Relaxed structures from a DFT study of Al(CH3CH(CH2)CH3)3 adsorbed on Al-terminated θ-CuAl2(001) precovered with 1.6 dmap per nm²

They can include metastable forms and reference structures, such as a clean host or a free molecule. Learned potentials proposed many of the starting structures, and made any amorphous part.

A slab (Al81C27Cu30H63N3O3), relaxed in rev-vdW-DF2 with the first 60 atoms held:
207
Lattice="13.5152 0 0 0 13.5152 0 0 0 30" pbc="T T F"
Al 2.275 0.068 6
Al 5.474 0.428 6
Al 13.447 2.275 6
Al 3.131 2.635 6
Al 7.681 2.771 6
Al 10.88 3.131 6
Al 5.338 4.978 6
Al 8.537 5.338 6
Al 13.087 5.474 6
Al 2.771 5.834 6
Al 10.744 7.681 6
Al 0.428 8.041 6
Al 4.978 8.177 6
Al 8.177 8.537 6
Al 2.635 10.384 6
Al 5.834 10.744 6
Al 10.384 10.88 6
Al 0.068 11.24 6
Al 8.041 13.087 6
Al 11.24 13.447 6
Cu 0 0 7.218
Cu 9.461 1.352 7.218
Cu 5.406 2.703 7.218
Cu 1.352 4.055 7.218
Cu 10.812 5.406 7.218
Cu 6.758 6.758 7.218
Cu 2.703 8.109 7.218
Cu 12.164 9.461 7.218
Cu 8.109 10.812 7.218
Cu 4.055 12.164 7.218
Al 3.987 0.924 8.435
Al 7.186 1.284 8.435
Al 11.736 1.419 8.435
Al 1.419 1.779 8.435
Al 9.393 3.627 8.435
Al 12.591 3.987 8.435
Al 3.627 4.122 8.435
Al 6.826 4.482 8.435
Al 1.284 6.33 8.435
Al 4.482 6.69 8.435
Al 9.033 6.826 8.435
Al 12.232 7.186 8.435
Al 6.69 9.033 8.435
Al 9.889 9.393 8.435
Al 0.924 9.529 8.435
Al 4.122 9.889 8.435
Al 12.096 11.736 8.435
Al 1.779 12.096 8.435
Al 6.33 12.232 8.435
Al 9.529 12.591 8.435
Cu 0 0 9.653
Cu 9.461 1.352 9.653
Cu 5.406 2.703 9.653
Cu 1.352 4.055 9.653
Cu 10.812 5.406 9.653
Cu 6.758 6.758 9.653
Cu 2.703 8.109 9.653
Cu 12.164 9.461 9.653
Cu 8.109 10.812 9.653
Cu 4.055 12.164 9.653
Al 10.959 3.091 10.711
Al 5.244 5 10.692
Al 10.701 7.726 10.73
Al 2.57 10.428 10.728
Al 10.423 10.946 10.711
Al 5.465 0.394 10.813
Al 3.078 2.528 10.773
Al 7.735 2.834 10.794
Al 13.103 5.456 10.827
Al 2.686 5.835 10.834
Al 0.449 8.021 10.802
Al 4.979 8.231 10.768
Al 8.184 8.574 10.789
Al 5.838 10.794 10.82
Al 8.044 13.072 10.8
Al 13.507 2.217 10.861
Al 8.56 5.342 10.857
Al 0.017 11.277 10.892
Al 11.275 13.497 10.872
Al 2.21 13.512 11
Cu 5.449 2.649 12.095
Cu 10.809 5.414 12.138
Cu 6.822 6.757 12.108
Cu 12.239 9.46 12.104
Cu 9.507 1.321 12.186
Cu 1.321 4.061 12.165
Cu 2.669 8.025 12.15
Cu 8.048 10.852 12.15
Cu 4.076 12.172 12.153
Cu 13.45 13.432 12.235
Al 7.169 1.088 12.841
Al 12.364 7.158 12.852
Al 9.839 12.418 12.945
Al 12.424 3.705 12.972
Al 3.677 4.076 12.963
Al 6.764 4.479 12.959
Al 4.537 6.583 12.967
Al 9.16 7.112 12.969
Al 6.568 9.008 12.994
Al 1.095 9.765 12.958
Al 4.048 9.861 12.992
Al 3.851 1.015 13.061
Al 9.488 3.585 13.107
Al 9.992 9.576 13.089
Al 0.96 1.918 13.427
Al 1.753 6.126 13.523
Al 6.126 11.733 13.547
Al 11.661 1.132 13.611
Al 1.881 12.27 13.573
Al 12.306 11.437 13.678
O 0.057 6.735 14.199
O 6.743 13.432 14.211
O 8.043 4.153 14.32
H 8.443 6.056 15.053
Al 2.352 0.724 15.232
H 7.618 2.173 15.52
C 8.157 5.061 15.46
H 6.063 5.643 15.457
H 11.172 7.109 15.486
C 7.069 0.083 15.607
C 11.46 0.674 15.577
H 11.741 5.424 15.587
C 13.329 6.847 15.617
H 7.338 9.626 15.632
H 10.712 13.38 15.588
H 3.952 4.929 15.749
N 2.137 6.015 15.683
H 3.799 7.314 15.703
H 10.494 9.289 15.724
H 13.235 10.105 15.7
C 12.657 11.051 15.665
H 8.232 11.153 15.723
N 6.107 11.342 15.728
H 5.884 1.871 15.834
H 2.47 3.929 15.755
H 2.228 8.144 15.75
H 4.934 9.589 15.786
H 8.12 13.279 15.753
H 12.406 0.227 15.934
H 10.139 4.351 15.88
H 0.008 7.894 15.918
H 4.01 11.116 15.939
C 6.908 1.522 16.049
H 10.218 2.344 16.021
H 12.604 3.129 15.989
C 11.912 6.444 15.955
H 13.378 11.831 15.972
H 0.447 4.859 16.092
C 2.929 4.852 16.139
C 2.784 7.272 16.124
C 7.348 10.621 16.098
C 6.796 5.17 16.158
C 4.935 10.594 16.232
H 5.09 13.105 16.218
C 0.787 5.891 16.276
C 6.104 12.69 16.338
H 6.441 4.149 16.371
C 9.218 4.589 16.423
H 10.732 11.711 16.429
C 11.001 1.767 16.541
H 8.003 7.505 16.619
H 6.241 7.794 16.716
C 10.844 9.602 16.724
C 11.511 10.973 16.695
C 12.148 2.71 16.901
H 3.817 1.932 16.98
H 8.884 3.698 16.973
H 11.752 6.463 17.044
C 2.875 1.36 17.084
H 7.103 1.609 17.131
H 11.556 8.844 17.086
H 2.951 4.817 17.243
H 9.433 5.375 17.158
H 2.837 7.308 17.229
C 7.107 7.314 17.229
H 7.413 10.517 17.198
H 4.981 10.513 17.335
H 2.11 2.102 17.39
H 12.938 2.153 17.434
N 6.905 5.889 17.421
H 0.829 6.055 17.37
H 9.975 9.591 17.405
H 6.341 12.63 17.418
H 9.548 0.505 17.589
H 11.817 3.537 17.551
H 1.298 12.646 17.591
C 10.37 1.202 17.821
H 3.724 13.054 17.894
H 4.846 6.081 18.007
C 12.003 11.318 18.106
H 12.439 12.326 18.139
C 3.014 0.326 18.212
H 7.247 7.805 18.203
C 5.807 5.63 18.337
H 11.116 0.646 18.411
H 5.658 4.546 18.448
H 12.784 10.606 18.422
H 9.968 2.005 18.464
C 1.678 13.155 18.491
H 0.92 0.381 18.8
H 11.183 11.274 18.844
H 4.56 1.428 19.298
H 6.05 6.049 19.325
H 1.761 12.406 19.294
C 3.579 0.963 19.487
H 2.901 1.752 19.852
H 3.701 0.223 20.295

A slab (Al81C27Cu30H63N3O3), relaxed in rev-vdW-DF2 with the first 60 atoms held:
207
Lattice="13.5152 0 0 0 13.5152 0 0 0 30" pbc="T T F"
Al 2.275 0.068 6
Al 5.474 0.428 6
Al 13.447 2.275 6
Al 3.131 2.635 6
Al 7.681 2.771 6
Al 10.88 3.131 6
Al 5.338 4.978 6
Al 8.537 5.338 6
Al 13.087 5.474 6
Al 2.771 5.834 6
Al 10.744 7.681 6
Al 0.428 8.041 6
Al 4.978 8.177 6
Al 8.177 8.537 6
Al 2.635 10.384 6
Al 5.834 10.744 6
Al 10.384 10.88 6
Al 0.068 11.24 6
Al 8.041 13.087 6
Al 11.24 13.447 6
Cu 0 0 7.218
Cu 9.461 1.352 7.218
Cu 5.406 2.703 7.218
Cu 1.352 4.055 7.218
Cu 10.812 5.406 7.218
Cu 6.758 6.758 7.218
Cu 2.703 8.109 7.218
Cu 12.164 9.461 7.218
Cu 8.109 10.812 7.218
Cu 4.055 12.164 7.218
Al 3.987 0.924 8.435
Al 7.186 1.284 8.435
Al 11.736 1.419 8.435
Al 1.419 1.779 8.435
Al 9.393 3.627 8.435
Al 12.591 3.987 8.435
Al 3.627 4.122 8.435
Al 6.826 4.482 8.435
Al 1.284 6.33 8.435
Al 4.482 6.69 8.435
Al 9.033 6.826 8.435
Al 12.232 7.186 8.435
Al 6.69 9.033 8.435
Al 9.889 9.393 8.435
Al 0.924 9.529 8.435
Al 4.122 9.889 8.435
Al 12.096 11.736 8.435
Al 1.779 12.096 8.435
Al 6.33 12.232 8.435
Al 9.529 12.591 8.435
Cu 0 0 9.653
Cu 9.461 1.352 9.653
Cu 5.406 2.703 9.653
Cu 1.352 4.055 9.653
Cu 10.812 5.406 9.653
Cu 6.758 6.758 9.653
Cu 2.703 8.109 9.653
Cu 12.164 9.461 9.653
Cu 8.109 10.812 9.653
Cu 4.055 12.164 9.653
Al 2.293 0.132 10.74
Al 5.273 5 10.745
Al 5.466 0.402 10.797
Al 13.395 2.285 10.762
Al 3.13 2.639 10.806
Al 7.712 2.811 10.764
Al 10.827 3.136 10.831
Al 8.55 5.317 10.809
Al 13.099 5.523 10.772
Al 2.772 5.852 10.813
Al 10.735 7.7 10.782
Al 0.444 8.081 10.823
Al 4.995 8.2 10.778
Al 8.213 8.538 10.769
Al 2.623 10.374 10.797
Al 5.848 10.775 10.823
Al 10.387 10.884 10.801
Al 0.095 11.204 10.792
Al 8.005 13.085 10.778
Al 11.218 13.425 10.785
Cu 5.393 2.664 12.127
Cu 1.374 4.044 12.095
Cu 6.789 6.699 12.101
Cu 8.082 10.836 12.137
Cu 0.017 13.477 12.095
Cu 9.424 1.396 12.195
Cu 10.757 5.348 12.173
Cu 2.649 8.123 12.165
Cu 12.229 9.463 12.153
Cu 4.115 12.136 12.181
Al 1.778 11.978 12.848
Al 7.099 1.075 12.85
Al 6.907 4.403 12.868
Al 3.797 0.94 13.016
Al 11.786 1.4 13.028
Al 12.621 3.895 12.972
Al 9.106 7.021 12.986
Al 12.242 7.122 12.978
Al 6.736 8.926 13.043
Al 4.237 9.771 12.978
Al 12.014 11.754 13.024
Al 9.579 12.582 13.035
Al 1.345 1.794 13.109
Al 3.666 4.194 13.06
Al 1.223 6.275 13.052
Al 4.492 6.673 13.071
Al 9.945 9.485 13.13
Al 9.792 3.471 13.522
Al 0.76 9.074 13.515
Al 6.219 11.66 13.549
O 1.344 10.799 14.233
O 6.637 13.417 14.248
O 8.082 4.065 14.281
H 8.765 5.74 15.305
H 6.601 2.32 15.44
H 6.293 5.855 15.381
C 8.186 4.812 15.513
H 1.705 13.22 15.519
H 12.226 4.24 15.602
C 1.375 11.072 15.641
H 13.499 12.743 15.576
C 6.725 0.173 15.655
H 5.04 1.534 15.738
H 10.975 5.505 15.691
N 0.633 8.725 15.729
H 2.765 8.739 15.727
H 8.017 9.923 15.69
H 8.475 11.634 15.661
H 11.657 1.942 15.839
N 10.249 3.513 15.778
H 13.221 6.834 15.817
H 2.02 7.136 15.814
N 6.377 11.251 15.77
H 7.798 0.172 15.937
H 3.206 3.258 15.927
H 12.096 8.222 15.857
H 5.753 9.236 15.883
H 9.957 1.428 16.003
C 6.11 1.516 16.004
H 12.897 10.377 16.028
H 2.407 10.892 16.003
C 0.99 12.506 15.96
C 11.281 4.526 16.087
C 6.837 5.205 16.085
H 4.454 10.438 16.057
C 7.777 10.911 16.109
C 13.066 7.846 16.217
C 1.935 8.173 16.172
H 4.91 12.681 16.187
H 1.01 2.036 16.256
C 10.688 2.199 16.29
H 6.21 4.327 16.3
H 1.047 4.485 16.263
C 0.417 10.081 16.278
C 5.495 10.209 16.324
C 8.975 3.9 16.431
C 5.993 12.554 16.351
H 8.386 2.987 16.604
H 3.438 4.877 16.62
C 3.014 3.879 16.819
H 6.985 5.768 17.022
H 6.215 1.716 17.084
C 1.517 3.954 17.119
H 0.995 12.637 17.056
C 0.88 2.555 17.23
H 11.436 4.59 17.181
H 7.911 10.895 17.208
H 13.069 7.818 17.324
H 2.008 8.195 17.276
H 10.789 2.23 17.391
H 13.304 2.67 17.364
H 9.171 4.375 17.411
H 0.527 10.075 17.381
H 5.595 10.168 17.426
H 6.187 12.57 17.442
H 3.737 0.911 17.612
H 3.567 3.437 17.667
H 12.421 13.282 17.97
H 3.113 12.899 18.217
H 1.67 5.798 18.295
C 1.257 4.78 18.381
C 3.276 0.444 18.501
H 0.179 4.866 18.596
Al 1.486 1.314 18.656
H 11.251 12.329 18.909
C 11.889 13.227 18.936
H 11.231 0.592 18.998
H 0.828 11.868 19.191
H 5.252 0.125 19.328
H 1.733 4.309 19.262
H 4.826 2.587 19.372
C 4.266 0.492 19.68
H 13.064 11.012 20.083
C 0.189 11.909 20.09
C 12.864 13.188 20.116
C 0.23 0.942 20.164
H 13.082 1.826 20.241
C 4.477 1.924 20.179
H 3.696 12.057 20.48
H 3.532 2.345 20.571
C 3.836 13.092 20.828
H 5.215 1.964 20.995
H 0.854 11.846 20.964
H 12.252 13.152 21.038
H 0.816 0.929 21.103
H 2.883 13.427 21.267
H 4.589 13.082 21.631

A slab (Al81C27Cu30H63N3O3), relaxed in rev-vdW-DF2 with the first 60 atoms held:
207
Lattice="13.5152 0 0 0 13.5152 0 0 0 30" pbc="T T F"
Al 2.275 0.068 6
Al 5.474 0.428 6
Al 13.447 2.275 6
Al 3.131 2.635 6
Al 7.681 2.771 6
Al 10.88 3.131 6
Al 5.338 4.978 6
Al 8.537 5.338 6
Al 13.087 5.474 6
Al 2.771 5.834 6
Al 10.744 7.681 6
Al 0.428 8.041 6
Al 4.978 8.177 6
Al 8.177 8.537 6
Al 2.635 10.384 6
Al 5.834 10.744 6
Al 10.384 10.88 6
Al 0.068 11.24 6
Al 8.041 13.087 6
Al 11.24 13.447 6
Cu 0 0 7.218
Cu 9.461 1.352 7.218
Cu 5.406 2.703 7.218
Cu 1.352 4.055 7.218
Cu 10.812 5.406 7.218
Cu 6.758 6.758 7.218
Cu 2.703 8.109 7.218
Cu 12.164 9.461 7.218
Cu 8.109 10.812 7.218
Cu 4.055 12.164 7.218
Al 3.987 0.924 8.435
Al 7.186 1.284 8.435
Al 11.736 1.419 8.435
Al 1.419 1.779 8.435
Al 9.393 3.627 8.435
Al 12.591 3.987 8.435
Al 3.627 4.122 8.435
Al 6.826 4.482 8.435
Al 1.284 6.33 8.435
Al 4.482 6.69 8.435
Al 9.033 6.826 8.435
Al 12.232 7.186 8.435
Al 6.69 9.033 8.435
Al 9.889 9.393 8.435
Al 0.924 9.529 8.435
Al 4.122 9.889 8.435
Al 12.096 11.736 8.435
Al 1.779 12.096 8.435
Al 6.33 12.232 8.435
Al 9.529 12.591 8.435
Cu 0 0 9.653
Cu 9.461 1.352 9.653
Cu 5.406 2.703 9.653
Cu 1.352 4.055 9.653
Cu 10.812 5.406 9.653
Cu 6.758 6.758 9.653
Cu 2.703 8.109 9.653
Cu 12.164 9.461 9.653
Cu 8.109 10.812 9.653
Cu 4.055 12.164 9.653
Al 2.297 0.137 10.732
Al 5.47 0.402 10.794
Al 13.388 2.287 10.756
Al 3.138 2.646 10.808
Al 7.714 2.805 10.761
Al 10.822 3.136 10.831
Al 5.276 4.995 10.764
Al 8.549 5.316 10.802
Al 13.101 5.524 10.763
Al 2.774 5.851 10.82
Al 10.726 7.701 10.776
Al 0.445 8.083 10.822
Al 4.992 8.195 10.784
Al 8.207 8.537 10.771
Al 2.622 10.376 10.803
Al 5.847 10.77 10.821
Al 10.386 10.885 10.801
Al 0.096 11.205 10.799
Al 8.007 13.082 10.777
Al 11.217 13.425 10.787
Cu 5.403 2.668 12.131
Cu 1.376 4.045 12.092
Cu 6.782 6.686 12.108
Cu 12.218 9.466 12.148
Cu 8.077 10.833 12.136
Cu 0.014 13.478 12.093
Cu 9.426 1.389 12.195
Cu 10.756 5.35 12.165
Cu 2.643 8.127 12.172
Cu 4.119 12.134 12.176
Al 7.1 1.065 12.853
Al 6.949 4.385 12.87
Al 1.788 12.007 12.857
Al 3.817 0.939 13.014
Al 11.788 1.401 13.029
Al 12.624 3.899 12.96
Al 9.101 7.014 12.985
Al 12.247 7.12 12.954
Al 6.732 8.918 13.045
Al 4.234 9.769 12.983
Al 12.017 11.755 13.033
Al 9.578 12.575 13.035
Al 1.371 1.784 13.073
Al 3.658 4.17 13.094
Al 1.218 6.281 13.053
Al 4.48 6.663 13.081
Al 9.935 9.479 13.123
Al 9.842 3.457 13.53
Al 0.749 9.119 13.498
Al 6.216 11.65 13.549
O 1.352 10.83 14.238
O 8.133 4.039 14.281
O 6.629 13.406 14.252
H 8.802 5.718 15.309
H 6.613 2.302 15.443
H 6.332 5.818 15.377
C 8.23 4.785 15.515
H 12.255 4.36 15.595
H 1.893 13.187 15.556
C 6.735 0.156 15.658
H 10.945 5.562 15.675
H 11.941 8.434 15.709
N 0.516 8.775 15.704
H 8.003 9.897 15.686
C 1.418 11.067 15.652
H 8.472 11.605 15.667
H 0.151 12.83 15.676
H 5.056 1.521 15.778
N 10.319 3.538 15.797
H 1.228 4.281 15.809
H 12.958 6.963 15.753
H 1.765 7.078 15.799
H 2.641 8.619 15.821
N 6.372 11.236 15.777
H 7.811 0.146 15.93
H 11.811 2.05 15.887
H 5.748 9.22 15.895
C 6.131 1.5 16.019
H 1.026 2.534 16.035
H 12.899 10.507 16.015
H 2.436 10.794 15.996
C 1.15 12.517 16.02
H 10.143 1.444 16.059
H 3.401 3.097 16.092
C 11.3 4.606 16.083
C 6.878 5.17 16.082
C 12.855 7.989 16.132
H 4.447 10.421 16.055
C 7.771 10.885 16.111
C 1.743 8.106 16.192
H 4.916 12.676 16.201
C 10.828 2.26 16.333
H 6.254 4.291 16.296
C 0.392 10.137 16.27
C 5.487 10.195 16.329
C 9.027 3.881 16.436
C 6 12.54 16.36
C 1.353 3.461 16.537
H 8.46 2.95 16.587
H 3.359 5.428 16.751
C 2.807 3.35 16.994
H 7.021 5.735 17.017
H 6.262 1.702 17.095
H 1.21 12.641 17.114
H 11.459 4.695 17.176
H 12.788 7.974 17.237
H 7.907 10.86 17.21
H 1.748 8.087 17.299
H 10.926 2.314 17.435
H 0.68 3.644 17.39
H 9.195 4.35 17.425
H 0.492 10.107 17.373
H 5.582 10.157 17.431
H 6.202 12.557 17.45
H 2.676 1.24 17.553
C 3.345 4.673 17.569
H 4.411 4.541 17.837
C 2.975 2.205 17.995
H 4.975 7.085 18.124
H 4.019 2.116 18.335
H 0.088 5.728 18.258
H 2.344 2.368 18.888
H 6.203 8.095 18.921
H 3.094 8.581 19.027
Al 2.49 5.554 19.125
C 5.52 7.244 19.072
H 12.786 3.449 19.188
C 0.533 5.934 19.248
H 6.132 6.347 19.254
H 0.468 7.034 19.381
H 4.298 9.632 19.801
C 3.687 8.727 19.948
C 13.14 3.75 20.186
H 12.143 5.639 20.227
C 4.557 7.5 20.233
H 0.63 3.314 20.324
C 13.183 5.271 20.339
C 3.691 6.263 20.553
H 4.362 5.43 20.844
H 2.982 8.922 20.771
H 12.477 3.29 20.936
H 5.172 7.736 21.123
H 3.082 6.483 21.448
C 0.128 5.648 21.749
H 0.193 6.74 21.873
H 1.125 5.229 21.964
H 12.95 5.26 22.51

A slab (Al81C27Cu30H63N3O3), relaxed in rev-vdW-DF2 with the first 60 atoms held:
207
Lattice="13.5152 0 0 0 13.5152 0 0 0 30" pbc="T T F"
Al 2.275 0.068 6
Al 5.474 0.428 6
Al 13.447 2.275 6
Al 3.131 2.635 6
Al 7.681 2.771 6
Al 10.88 3.131 6
Al 5.338 4.978 6
Al 8.537 5.338 6
Al 13.087 5.474 6
Al 2.771 5.834 6
Al 10.744 7.681 6
Al 0.428 8.041 6
Al 4.978 8.177 6
Al 8.177 8.537 6
Al 2.635 10.384 6
Al 5.834 10.744 6
Al 10.384 10.88 6
Al 0.068 11.24 6
Al 8.041 13.087 6
Al 11.24 13.447 6
Cu 0 0 7.218
Cu 9.461 1.352 7.218
Cu 5.406 2.703 7.218
Cu 1.352 4.055 7.218
Cu 10.812 5.406 7.218
Cu 6.758 6.758 7.218
Cu 2.703 8.109 7.218
Cu 12.164 9.461 7.218
Cu 8.109 10.812 7.218
Cu 4.055 12.164 7.218
Al 3.987 0.924 8.435
Al 7.186 1.284 8.435
Al 11.736 1.419 8.435
Al 1.419 1.779 8.435
Al 9.393 3.627 8.435
Al 12.591 3.987 8.435
Al 3.627 4.122 8.435
Al 6.826 4.482 8.435
Al 1.284 6.33 8.435
Al 4.482 6.69 8.435
Al 9.033 6.826 8.435
Al 12.232 7.186 8.435
Al 6.69 9.033 8.435
Al 9.889 9.393 8.435
Al 0.924 9.529 8.435
Al 4.122 9.889 8.435
Al 12.096 11.736 8.435
Al 1.779 12.096 8.435
Al 6.33 12.232 8.435
Al 9.529 12.591 8.435
Cu 0 0 9.653
Cu 9.461 1.352 9.653
Cu 5.406 2.703 9.653
Cu 1.352 4.055 9.653
Cu 10.812 5.406 9.653
Cu 6.758 6.758 9.653
Cu 2.703 8.109 9.653
Cu 12.164 9.461 9.653
Cu 8.109 10.812 9.653
Cu 4.055 12.164 9.653
Al 2.297 0.139 10.731
Al 5.47 0.403 10.794
Al 13.388 2.287 10.756
Al 3.137 2.648 10.808
Al 7.714 2.807 10.76
Al 10.822 3.137 10.831
Al 5.276 4.996 10.764
Al 8.549 5.317 10.802
Al 13.101 5.525 10.763
Al 2.774 5.852 10.82
Al 10.725 7.702 10.776
Al 0.445 8.084 10.822
Al 4.992 8.195 10.784
Al 8.207 8.537 10.772
Al 2.622 10.377 10.804
Al 5.847 10.771 10.821
Al 10.386 10.886 10.801
Al 0.096 11.206 10.799
Al 8.007 13.083 10.777
Al 11.218 13.426 10.788
Cu 5.403 2.67 12.13
Cu 1.376 4.048 12.092
Cu 6.782 6.687 12.109
Cu 12.217 9.467 12.148
Cu 8.077 10.835 12.136
Cu 0.014 13.48 12.093
Cu 9.426 1.391 12.195
Cu 10.757 5.351 12.165
Cu 2.643 8.13 12.173
Cu 4.12 12.136 12.176
Al 7.1 1.068 12.852
Al 6.95 4.387 12.871
Al 1.79 12.011 12.856
Al 3.816 0.941 13.013
Al 11.789 1.402 13.029
Al 12.624 3.9 12.96
Al 9.1 7.014 12.986
Al 12.246 7.122 12.955
Al 6.733 8.919 13.046
Al 4.235 9.771 12.983
Al 12.017 11.757 13.033
Al 9.578 12.576 13.035
Al 1.37 1.787 13.075
Al 3.659 4.173 13.093
Al 1.217 6.285 13.052
Al 4.479 6.666 13.083
Al 9.933 9.479 13.122
Al 9.843 3.458 13.531
Al 0.747 9.126 13.498
Al 6.216 11.654 13.549
O 1.356 10.835 14.238
O 8.133 4.04 14.283
O 6.628 13.412 14.251
H 8.803 5.718 15.311
H 6.601 2.309 15.441
H 6.332 5.817 15.381
C 8.231 4.785 15.518
H 12.256 4.365 15.596
H 1.918 13.188 15.555
C 6.728 0.163 15.658
H 10.944 5.565 15.675
H 11.928 8.462 15.701
N 0.505 8.787 15.704
H 8.007 9.909 15.687
C 1.425 11.072 15.652
H 8.471 11.618 15.668
H 0.173 12.847 15.679
H 5.045 1.523 15.772
N 10.321 3.54 15.798
H 1.262 4.394 15.801
H 12.933 6.984 15.751
H 1.739 7.081 15.806
H 2.629 8.614 15.822
N 6.372 11.242 15.775
H 7.803 0.157 15.933
H 11.816 2.055 15.888
H 5.754 9.225 15.897
C 6.119 1.506 16.016
H 1.047 2.648 16.014
H 12.9 10.528 16.012
H 2.44 10.79 15.996
C 1.17 12.524 16.02
H 10.149 1.446 16.06
H 3.428 3.196 16.088
C 11.3 4.609 16.083
C 6.88 5.17 16.085
C 12.837 8.011 16.129
H 4.448 10.421 16.05
C 7.771 10.896 16.111
C 1.726 8.11 16.195
H 4.911 12.678 16.196
C 10.832 2.263 16.335
H 6.256 4.29 16.299
C 0.39 10.15 16.269
C 5.488 10.2 16.328
C 9.029 3.88 16.437
C 5.995 12.546 16.358
C 1.378 3.568 16.524
H 8.462 2.948 16.586
H 3.401 5.518 16.771
C 2.828 3.443 16.989
H 7.023 5.734 17.021
H 6.247 1.709 17.093
H 1.233 12.647 17.114
H 11.459 4.7 17.176
H 12.765 7.998 17.233
H 7.905 10.872 17.21
H 1.73 8.095 17.302
H 10.93 2.317 17.437
H 0.702 3.749 17.375
H 9.196 4.347 17.427
H 0.488 10.12 17.372
H 5.581 10.165 17.43
H 6.194 12.563 17.448
H 2.678 1.329 17.525
C 3.371 4.756 17.581
H 4.433 4.614 17.86
C 2.981 2.286 17.979
H 5.01 7.156 18.135
H 4.022 2.186 18.325
H 0.105 5.814 18.273
H 2.346 2.446 18.87
H 6.224 8.181 18.934
H 3.115 8.65 19.004
Al 2.509 5.633 19.137
C 5.545 7.327 19.086
H 12.793 3.534 19.172
C 0.552 6.01 19.265
H 6.162 6.436 19.282
H 0.487 7.109 19.409
H 4.297 9.716 19.792
C 3.693 8.806 19.933
C 13.15 3.818 20.174
H 12.163 5.712 20.247
C 4.57 7.588 20.236
H 0.639 3.375 20.302
C 13.202 5.337 20.35
C 3.71 6.348 20.561
H 2.974 8.996 20.745
H 12.487 3.35 20.918
H 4.385 5.52 20.854
H 5.176 7.837 21.129
H 3.101 6.568 21.456
C 0.154 5.691 21.763
H 0.221 6.781 21.904
H 1.152 5.267 21.966
H 12.979 5.291 22.521
